Relaxed crystal structures

Hf2Si3Se (Cmcm), relaxed in r2SCAN:
{"group": "Cmcm", "cell": {"a": 3.625, "b": 31.347, "c": 3.623}, "sites": [["Hf", "4c", 0, 0.0495, 0.25], ["Hf", "4c", 0, 0.3157, 0.25], ["Si", "4c", 0, 0.4754, 0.25], ["Si", "4c", 0, 0.617, 0.25], ["Si", "4c", 0, 0.8829, 0.25], ["Se", "4c", 0, 0.217, 0.25]]}
